Relaxed structures: W(110) on Hf-ended SrHfO3(010) (orthorhombic perovskite structure)

The metal film is strained to fit the substrate, and the learned potential PET-MAD placed it. DFT then relaxed the substrate's upper half and the film's two nearest planes, with the rest of the film rigid.

The substrate's slab alone (8 Hf, 24 O and 8 Sr atoms), relaxed in r2SCAN+rVV10:
40
Lattice="5.7537 5.781 0 -5.7537 5.781 0 0 0 26.2726" pbc="T T F"
O -0.382 3.041 5.5
O -2.494 5.931 5.5
O 3.259 5.931 5.5
O -0.383 8.822 5.5
Sr -0.099 5.559 5.641
Sr -2.777 8.449 5.641
Sr 2.976 8.449 5.641
Sr -0.099 11.34 5.641
O 1.665 4.096 7.228
O -4.542 6.987 7.227
O 1.212 6.987 7.227
O 1.665 9.878 7.228
Hf 0.007 2.865 7.483
Hf -2.884 5.756 7.483
Hf 2.87 5.756 7.483
Hf 0.007 8.646 7.483
O -1.626 1.633 7.821
O -1.251 4.524 7.821
O 4.503 4.524 7.821
O -1.626 7.414 7.821
O 0.384 2.862 9.562
O -3.264 5.752 9.561
O 2.49 5.752 9.561
O 0.384 8.643 9.562
Sr -0.06 0.103 9.686
Sr -2.82 2.993 9.685
Sr 2.934 2.993 9.685
Sr -0.06 5.884 9.686
O -1.488 1.511 11.303
O -1.396 4.402 11.305
O 4.357 4.402 11.305
O -1.488 7.293 11.303
Hf 0.057 2.924 11.493
Hf -2.94 5.814 11.493
Hf 2.814 5.814 11.493
Hf 0.057 8.705 11.493
O 1.364 1.398 11.789
O -4.249 4.29 11.788
O 1.505 4.29 11.788
O 1.364 7.179 11.789

The strained film alone (36 W atoms), relaxed in r2SCAN+rVV10:
36
Lattice="5.7537 5.781 0 -5.7537 5.781 0 0 0 26.2726" pbc="T T F"
W -0.813 2.798 14.177
W 2.384 3.44 14.177
W -2.731 4.725 14.177
W 0.466 5.367 14.177
W 3.663 6.01 14.177
W -4.648 6.652 14.177
W -1.452 7.294 14.177
W 1.745 7.937 14.177
W -0.173 9.864 14.177
W -0.501 0.548 16.287
W -2.419 2.475 16.287
W 0.778 3.118 16.287
W -4.336 4.402 16.287
W -1.14 5.045 16.287
W 2.057 5.687 16.287
W -3.058 6.972 16.287
W 0.139 7.614 16.287
W -1.779 9.541 16.287
W -0.824 2.801 18.49
W 2.372 3.443 18.49
W -2.742 4.728 18.49
W 0.454 5.37 18.49
W 3.651 6.012 18.49
W -4.66 6.655 18.49
W -1.463 7.297 18.49
W 1.733 7.94 18.49
W -0.185 9.867 18.49
W -0.504 0.553 20.725
W -2.422 2.48 20.725
W 0.774 3.122 20.725
W -4.34 4.407 20.725
W -1.144 5.049 20.725
W 2.053 5.691 20.725
W -3.062 6.976 20.725
W 0.135 7.618 20.725
W -1.783 9.545 20.725
